Relaxed structures from a DFT study of interstitial Zn at the As core of the 30° Shockley partial in GaAs (F-43m)

They can include metastable forms and reference structures, such as a clean host or a free molecule. Learned potentials proposed many of the starting structures, and made any amorphous part.

The defect in the dipole's cell (As288Ga288Zn, charge +1), relaxed in r2SCAN:
577
Lattice="21.4436 -19.6645 0.9696 20.3312 19.6645 -0.8532 0 0 16.0337" pbc="T T T"
As 12.493 9.407 -0.362
Ga 28.724 10.226 -0.286
As 17.196 6.134 -0.185
As 24.152 6.123 -0.153
Ga 19.516 6.942 -0.153
Ga 26.458 6.937 -0.205
As 19.489 9.396 -0.166
As 26.427 9.389 -0.21
Ga 14.828 10.214 -0.235
Ga 21.805 10.208 -0.16
As 14.853 12.676 -0.207
Ga 24.116 13.48 -0.151
As 21.916 2.852 -0.072
Ga 17.263 3.682 -0.119
Ga 24.22 3.671 -0.097
As 21.806 12.664 -0.124
Ga 17.184 13.486 -0.134
As 24.141 15.936 -0.075
Ga 22.033 0.4 0.046
As 17.247 15.943 -0.046
Ga 19.576 16.777 -0.02
As 12.955 -0.452 0.137
Ga 15.207 0.413 0.053
Ga 26.862 -2.859 0.238
Ga 12.983 -2.914 0.281
As 29.294 -6.936 0.401
As 31.641 -3.587 0.395
Ga 10.729 -6.294 0.472
Ga 31.622 -6.069 0.495
As 10.75 -3.881 0.486
As 8.393 -7.004 0.598
Ga 6.106 -2.892 0.728
Ga 33.996 -2.811 0.861
As 6.165 -0.421 0.882
Ga 3.919 0.441 0.971
As 41.209 -0.424 1.107
Ga 38.923 0.413 1.167
As 4.22 2.886 1.205
As 34.16 -0.369 1.286
Ga 6.582 3.687 1.275
As 6.637 6.145 1.371
Ga 34.488 3.745 1.508
As 34.528 6.186 1.542
Ga 8.982 6.931 1.555
Ga 11.327 10.254 1.616
As 11.423 2.807 1.682
As 32.19 2.992 1.678
As 13.688 6.129 1.72
Ga 29.909 6.996 1.674
As 29.892 9.435 1.695
As 9.55 -0.623 1.833
Ga 13.74 3.672 1.796
As 27.622 6.134 1.791
Ga 16.016 6.945 1.804
As 16 9.402 1.783
As 22.961 9.39 1.841
Ga 18.325 10.213 1.836
Ga 25.27 10.201 1.804
As 25.262 12.653 1.835
As 18.435 2.858 1.909
As 25.383 2.855 1.911
Ga 20.747 3.671 1.919
Ga 27.681 3.678 1.852
As 20.68 6.124 1.86
Ga 22.992 6.936 1.852
As 18.339 12.67 1.872
Ga 20.658 13.488 1.89
As 23.222 -0.42 2.049
As 30.042 -0.411 1.955
Ga 25.523 0.402 2.01
As 20.709 15.945 1.976
Ga 23.024 16.777 1.957
As 16.284 -0.416 2.106
Ga 11.731 0.388 2.074
Ga 18.581 0.409 2.065
As 18.726 -16.788 2.212
Ga 21.037 -15.955 2.178
As 21.045 -3.685 2.191
Ga 16.411 -2.869 2.213
Ga 23.358 -2.871 2.193
As 21.105 -13.5 2.255
Ga 16.499 -12.669 2.315
Ga 23.425 -12.681 2.265
As 16.504 -10.219 2.338
As 23.45 -10.225 2.292
Ga 18.813 -9.405 2.293
Ga 25.775 -9.413 2.335
As 18.792 -6.953 2.275
As 25.768 -6.956 2.307
Ga 14.158 -6.158 2.349
Ga 21.104 -6.138 2.258
As 14.118 -3.704 2.299
As 28.052 -3.68 2.285
Ga 30.372 -2.824 2.322
Ga 28.094 -6.136 2.379
Ga 9.547 -2.992 2.43
Ga 32.167 0.652 2.382
As 30.449 -10.257 2.483
Ga 11.878 -9.445 2.465
As 11.865 -7.003 2.491
As 32.792 -6.935 2.535
Ga 7.233 -6.201 2.619
As 7.248 -3.759 2.678
Ga 35.133 -6.152 2.756
As 35.188 -3.693 2.844
Ga 7.513 0.41 2.806
Ga 37.541 -2.892 2.936
As 2.829 -0.422 2.975
Ga 0.545 0.423 3.036
As 37.783 -0.438 3.153
Ga 35.501 0.364 3.254
As 7.791 2.833 3.27
As 35.615 2.853 3.464
Ga 10.166 3.592 3.606
As 10.162 6.076 3.592
Ga 33.379 6.989 3.564
As 12.494 9.407 3.648
Ga 31.084 3.846 3.692
As 31.051 6.261 3.682
Ga 12.491 6.932 3.697
Ga 28.736 10.223 3.72
As 14.929 2.853 3.842
As 28.842 2.859 3.844
As 17.19 6.127 3.824
Ga 26.465 6.947 3.801
As 19.489 9.395 3.842
As 26.432 9.399 3.797
Ga 14.825 10.22 3.775
Ga 21.806 10.21 3.849
As 14.846 12.683 3.805
As 21.918 2.854 3.933
Ga 17.253 3.672 3.892
Ga 24.221 3.67 3.909
As 24.159 6.125 3.854
Ga 19.511 6.939 3.857
As 21.815 12.668 3.883
Ga 17.177 13.488 3.879
Ga 24.128 13.487 3.856
As 24.176 15.946 3.931
Ga 22.062 0.402 4.042
Ga 28.915 0.378 3.98
As 17.233 15.945 3.974
Ga 19.56 16.776 3.993
As 19.767 -0.417 4.063
As 26.63 -0.423 4.058
Ga 15.07 0.408 4.08
As 22.182 -16.781 4.175
Ga 17.575 -15.963 4.232
Ga 24.512 -15.95 4.185
As 17.578 -3.689 4.216
As 24.533 -3.691 4.22
Ga 19.88 -2.869 4.184
As 12.757 -0.437 4.173
As 17.64 -13.505 4.303
As 24.584 -13.496 4.27
Ga 19.95 -12.682 4.267
Ga 26.917 -12.684 4.334
As 19.967 -10.226 4.294
Ga 22.284 -9.41 4.292
As 15.328 -6.963 4.34
As 22.268 -6.955 4.272
Ga 17.633 -6.142 4.28
Ga 24.589 -6.145 4.296
Ga 12.941 -2.886 4.293
Ga 26.851 -2.868 4.254
As 13.05 -10.24 4.44
As 26.951 -10.222 4.352
Ga 15.349 -9.412 4.352
As 29.298 -6.934 4.409
As 31.658 -3.586 4.4
Ga 29.285 -9.407 4.46
Ga 10.679 -6.157 4.487
Ga 31.628 -6.069 4.501
As 10.647 -3.69 4.494
As 8.386 -6.995 4.605
Ga 6.162 -2.899 4.726
As 6.378 -0.435 4.838
Ga 34.036 -2.849 4.854
Ga 4.068 0.421 4.947
Ga 32.251 0.648 4.866
As 41.151 -0.423 5.131
Ga 38.862 0.415 5.207
As 4.243 2.877 5.206
As 34.374 -0.435 5.281
Ga 6.594 3.681 5.266
As 6.645 6.142 5.369
Ga 34.509 3.75 5.485
As 34.536 6.19 5.547
As 32.226 2.973 5.642
Ga 8.986 6.931 5.557
Ga 11.327 10.255 5.624
As 11.388 2.791 5.702
As 13.678 6.116 5.731
Ga 29.904 7.005 5.713
As 29.89 9.441 5.717
Ga 13.723 3.652 5.81
Ga 27.672 3.683 5.83
As 27.617 6.138 5.8
Ga 16.009 6.937 5.812
As 15.997 9.396 5.789
As 22.96 9.388 5.849
Ga 18.323 10.208 5.843
Ga 25.27 10.198 5.813
As 25.258 12.649 5.848
As 18.439 2.858 5.914
As 25.377 2.855 5.92
Ga 20.75 3.671 5.926
As 20.682 6.124 5.867
Ga 22.994 6.935 5.857
As 18.341 12.665 5.877
Ga 20.66 13.486 5.894
As 30.241 -0.354 5.951
Ga 18.596 0.408 6.042
Ga 25.486 0.401 6.047
As 20.714 15.944 5.975
Ga 23.03 16.781 5.952
As 16.305 -0.42 6.06
As 23.196 -0.423 6.073
As 18.714 -16.787 6.224
Ga 21.029 -15.954 6.188
As 21.042 -3.687 6.203
Ga 16.411 -2.873 6.208
Ga 23.354 -2.873 6.204
Ga 11.61 0.38 6.212
As 21.102 -13.499 6.264
Ga 16.504 -12.666 6.32
Ga 23.422 -12.676 6.273
As 16.506 -10.217 6.349
As 23.451 -10.22 6.3
Ga 18.814 -9.405 6.303
Ga 25.778 -9.406 6.344
As 18.79 -6.952 6.287
As 25.777 -6.947 6.315
Ga 14.162 -6.161 6.346
Ga 21.102 -6.139 6.27
As 14.118 -3.708 6.282
As 28.076 -3.66 6.29
Ga 30.401 -2.787 6.32
Ga 11.878 -9.447 6.447
As 11.867 -7.006 6.443
Ga 28.105 -6.122 6.385
As 30.45 -10.258 6.49
As 32.788 -6.934 6.546
Ga 7.23 -6.21 6.634
Ga 9.525 -2.992 6.594
As 7.229 -3.77 6.715
Ga 35.128 -6.15 6.775
As 35.173 -3.69 6.879
As 2.86 -0.416 6.923
Ga 7.374 0.43 6.942
Ga 37.521 -2.88 6.955
Ga 0.572 0.423 7
As 9.542 -0.613 7.164
As 37.7 -0.419 7.204
Ga 35.404 0.441 7.34
As 7.757 2.853 7.291
As 35.597 2.899 7.484
Ga 10.147 3.603 7.62
As 10.155 6.083 7.603
Ga 33.374 6.987 7.569
Ga 31.086 3.726 7.678
As 31.07 6.178 7.681
Ga 12.488 6.934 7.706
As 12.493 9.407 7.655
Ga 28.724 10.226 7.732
As 14.946 2.852 7.847
As 28.814 2.883 7.842
As 17.195 6.133 7.831
Ga 26.458 6.937 7.812
As 26.427 9.389 7.807
Ga 14.828 10.214 7.782
As 14.853 12.675 7.81
Ga 29 0.438 7.915
As 21.916 2.852 7.944
Ga 17.26 3.681 7.897
Ga 24.22 3.671 7.919
As 24.152 6.123 7.864
Ga 19.515 6.941 7.864
As 19.488 9.396 7.851
Ga 21.805 10.208 7.857
As 21.806 12.664 7.893
Ga 17.184 13.486 7.882
Ga 24.116 13.48 7.865
As 24.139 15.935 7.942
As 26.7 -0.411 8.034
As 17.247 15.943 7.97
Ga 19.576 16.777 7.995
As 12.946 -0.451 8.133
As 19.734 -0.416 8.076
Ga 15.2 0.411 8.065
Ga 22.034 0.4 8.06
As 22.188 -16.782 8.175
Ga 17.575 -15.958 8.247
Ga 24.517 -15.952 8.183
As 17.565 -3.687 8.224
As 24.542 -3.684 8.226
Ga 19.87 -2.868 8.193
As 17.639 -13.501 8.313
As 24.586 -13.497 8.272
Ga 19.949 -12.681 8.277
Ga 26.921 -12.691 8.335
As 19.97 -10.225 8.303
Ga 22.286 -9.408 8.301
As 15.317 -6.961 8.349
As 22.273 -6.952 8.279
Ga 17.623 -6.141 8.289
Ga 24.594 -6.139 8.303
Ga 12.984 -2.909 8.299
Ga 26.862 -2.859 8.255
As 13.034 -10.23 8.446
As 26.951 -10.228 8.359
Ga 15.34 -9.414 8.361
As 29.294 -6.936 8.418
As 31.641 -3.587 8.412
Ga 29.284 -9.41 8.467
Ga 10.728 -6.293 8.488
Ga 31.622 -6.069 8.512
As 10.749 -3.88 8.482
As 8.392 -7.003 8.614
Ga 6.105 -2.897 8.737
Ga 33.996 -2.811 8.877
As 6.153 -0.423 8.88
Ga 3.909 0.443 8.985
As 41.208 -0.423 9.116
Ga 38.922 0.413 9.18
As 4.216 2.886 9.223
As 34.161 -0.369 9.302
Ga 6.577 3.691 9.282
As 6.635 6.148 9.387
Ga 34.488 3.745 9.524
As 34.528 6.186 9.557
Ga 8.982 6.931 9.57
Ga 11.327 10.253 9.633
As 11.425 2.815 9.695
As 32.19 2.991 9.695
As 13.689 6.131 9.736
Ga 29.909 6.994 9.691
As 29.893 9.433 9.712
Ga 13.746 3.675 9.812
As 27.622 6.133 9.808
Ga 16.018 6.946 9.82
As 16 9.403 9.799
Ga 25.271 10.202 9.82
As 9.558 -0.608 9.861
As 18.437 2.858 9.924
As 25.383 2.855 9.928
Ga 20.748 3.672 9.935
Ga 27.681 3.677 9.869
As 20.681 6.125 9.876
Ga 22.993 6.937 9.868
As 22.961 9.391 9.858
Ga 18.325 10.213 9.852
As 18.338 12.67 9.889
As 25.263 12.654 9.852
Ga 20.657 13.487 9.907
As 30.042 -0.411 9.972
Ga 25.522 0.402 10.027
As 20.705 15.944 9.992
Ga 23.019 16.778 9.972
As 16.295 -0.418 10.111
As 23.221 -0.42 10.065
Ga 11.772 0.406 10.083
Ga 18.588 0.409 10.076
As 18.725 -16.788 10.228
Ga 21.036 -15.954 10.193
As 21.045 -3.685 10.207
Ga 16.415 -2.871 10.229
Ga 23.358 -2.871 10.209
As 21.105 -13.5 10.271
Ga 16.499 -12.67 10.331
Ga 23.425 -12.681 10.279
As 23.45 -10.225 10.308
Ga 18.813 -9.406 10.309
As 18.792 -6.953 10.291
As 25.768 -6.956 10.324
Ga 21.104 -6.138 10.275
As 14.121 -3.706 10.313
As 28.052 -3.68 10.302
Ga 30.372 -2.824 10.339
As 16.504 -10.22 10.354
Ga 25.775 -9.412 10.351
Ga 14.162 -6.161 10.365
Ga 28.094 -6.136 10.396
Ga 9.55 -3.027 10.432
Ga 32.167 0.652 10.399
As 30.449 -10.257 10.5
Ga 11.88 -9.451 10.479
As 11.87 -7.01 10.501
As 32.792 -6.935 10.552
Ga 7.235 -6.202 10.636
As 7.241 -3.754 10.697
Ga 35.132 -6.152 10.772
Ga 7.448 0.437 10.81
As 35.188 -3.693 10.861
Ga 37.541 -2.892 10.952
As 2.813 -0.421 10.984
Ga 0.533 0.424 11.048
As 37.785 -0.438 11.168
Ga 35.502 0.364 11.27
As 7.786 2.843 11.286
As 35.615 2.853 11.481
Ga 10.168 3.593 11.62
As 10.162 6.076 11.609
Ga 33.38 6.987 11.581
Ga 31.084 3.846 11.709
As 31.051 6.26 11.699
Ga 12.493 6.932 11.714
As 12.493 9.406 11.665
Ga 28.736 10.22 11.737
As 17.193 6.129 11.841
Ga 26.465 6.947 11.818
As 26.431 9.398 11.814
Ga 14.825 10.22 11.791
As 14.845 12.683 11.822
As 14.937 2.855 11.858
As 28.842 2.859 11.861
Ga 17.26 3.675 11.908
Ga 24.221 3.67 11.926
As 24.159 6.125 11.87
Ga 19.514 6.941 11.873
As 19.49 9.396 11.859
Ga 21.807 10.211 11.865
As 21.814 12.668 11.9
Ga 17.176 13.488 11.896
Ga 24.127 13.486 11.873
As 24.169 15.947 11.947
Ga 28.914 0.378 11.997
As 21.918 2.854 11.95
As 17.231 15.945 11.991
Ga 19.558 16.776 12.01
As 19.768 -0.416 12.079
As 26.629 -0.423 12.074
Ga 15.114 0.412 12.093
Ga 22.063 0.403 12.059
As 22.178 -16.781 12.191
Ga 17.574 -15.963 12.249
Ga 24.507 -15.948 12.201
As 17.58 -3.69 12.232
As 24.532 -3.691 12.237
Ga 19.882 -2.868 12.201
As 12.801 -0.43 12.188
As 17.64 -13.505 12.319
As 24.582 -13.494 12.287
Ga 19.949 -12.682 12.283
As 19.967 -10.226 12.311
Ga 22.283 -9.41 12.308
As 22.268 -6.955 12.289
Ga 17.634 -6.143 12.296
Ga 24.588 -6.145 12.313
Ga 12.954 -2.89 12.31
Ga 26.85 -2.867 12.271
Ga 26.915 -12.683 12.35
As 26.95 -10.222 12.369
Ga 15.351 -9.414 12.369
As 15.331 -6.964 12.356
As 29.298 -6.934 12.426
As 31.658 -3.585 12.417
As 13.051 -10.242 12.457
Ga 29.285 -9.407 12.477
Ga 10.69 -6.187 12.502
Ga 31.628 -6.069 12.518
As 10.658 -3.713 12.51
Zn 9.561 -0.647 12.518
As 8.387 -6.997 12.622
Ga 6.151 -2.896 12.745
Ga 34.036 -2.848 12.871
As 6.327 -0.423 12.858
Ga 32.251 0.647 12.883
Ga 4.019 0.427 12.969
As 41.149 -0.423 13.149
Ga 38.86 0.415 13.224
As 4.234 2.88 13.224
As 34.375 -0.435 13.298
Ga 6.586 3.683 13.286
As 6.642 6.143 13.387
Ga 34.509 3.75 13.502
As 34.536 6.19 13.565
Ga 8.985 6.93 13.576
Ga 11.327 10.255 13.641
As 11.397 2.805 13.72
As 32.227 2.972 13.659
As 13.681 6.119 13.749
Ga 29.904 7.003 13.73
As 29.891 9.44 13.733
Ga 13.737 3.658 13.828
Ga 27.672 3.682 13.847
As 27.617 6.138 13.817
Ga 16.012 6.939 13.829
As 15.998 9.398 13.806
Ga 25.27 10.198 13.83
As 18.441 2.859 13.932
As 25.376 2.855 13.937
Ga 20.752 3.672 13.944
As 20.683 6.125 13.884
Ga 22.995 6.936 13.874
As 22.96 9.389 13.865
Ga 18.324 10.209 13.86
As 25.258 12.649 13.865
As 18.341 12.666 13.894
Ga 20.66 13.486 13.912
As 30.241 -0.354 13.967
As 20.712 15.943 13.992
Ga 23.026 16.781 13.972
As 16.316 -0.42 14.085
As 23.195 -0.422 14.091
Ga 18.604 0.409 14.062
Ga 25.485 0.401 14.065
As 18.712 -16.787 14.241
Ga 21.028 -15.953 14.206
As 21.042 -3.686 14.221
Ga 16.416 -2.874 14.226
Ga 23.353 -2.873 14.221
Ga 11.674 0.41 14.242
As 21.101 -13.498 14.281
Ga 16.504 -12.667 14.337
Ga 23.421 -12.675 14.291
As 23.451 -10.219 14.317
Ga 18.814 -9.405 14.32
As 18.79 -6.952 14.305
As 25.776 -6.947 14.332
Ga 21.102 -6.139 14.287
As 14.123 -3.71 14.301
As 28.075 -3.66 14.306
Ga 30.401 -2.787 14.337
As 16.506 -10.218 14.366
Ga 25.778 -9.406 14.362
Ga 14.166 -6.164 14.363
Ga 28.105 -6.122 14.402
As 30.45 -10.259 14.507
Ga 11.88 -9.453 14.465
As 11.873 -7.013 14.466
As 32.788 -6.934 14.563
Ga 9.526 -3.031 14.624
Ga 7.229 -6.211 14.651
As 7.221 -3.768 14.732
Ga 35.127 -6.15 14.793
As 35.172 -3.69 14.897
Ga 37.521 -2.88 14.973
As 2.846 -0.417 14.953
Ga 0.563 0.423 15.023
Ga 7.338 0.447 14.964
As 9.535 -0.604 15.158
As 37.701 -0.419 15.223
As 7.76 2.86 15.307
Ga 35.405 0.441 15.358
As 35.597 2.899 15.501
Ga 10.154 3.602 15.649
As 10.155 6.082 15.62
Ga 33.374 6.987 15.588
Ga 31.086 3.727 15.695
As 31.07 6.179 15.698
Ga 12.489 6.934 15.724
Ga 29 0.438 15.931
As 14.949 2.853 15.868
As 28.814 2.883 15.859
As 19.734 -0.416 16.099
As 26.7 -0.411 16.051
As 22.186 -16.782 16.193
Ga 24.515 -15.95 16.205
As 17.565 -3.686 16.244
As 24.542 -3.684 16.243
Ga 19.87 -2.868 16.211
Ga 17.575 -15.958 16.265
As 17.639 -13.501 16.331
As 24.585 -13.496 16.29
Ga 19.949 -12.681 16.294
As 19.97 -10.225 16.32
Ga 22.286 -9.408 16.318
As 22.273 -6.952 16.297
Ga 17.623 -6.141 16.307
Ga 24.594 -6.139 16.32
Ga 26.92 -12.691 16.356
As 26.951 -10.228 16.376
Ga 15.34 -9.414 16.379
As 15.317 -6.961 16.369
As 13.033 -10.229 16.468
Ga 29.284 -9.41 16.484
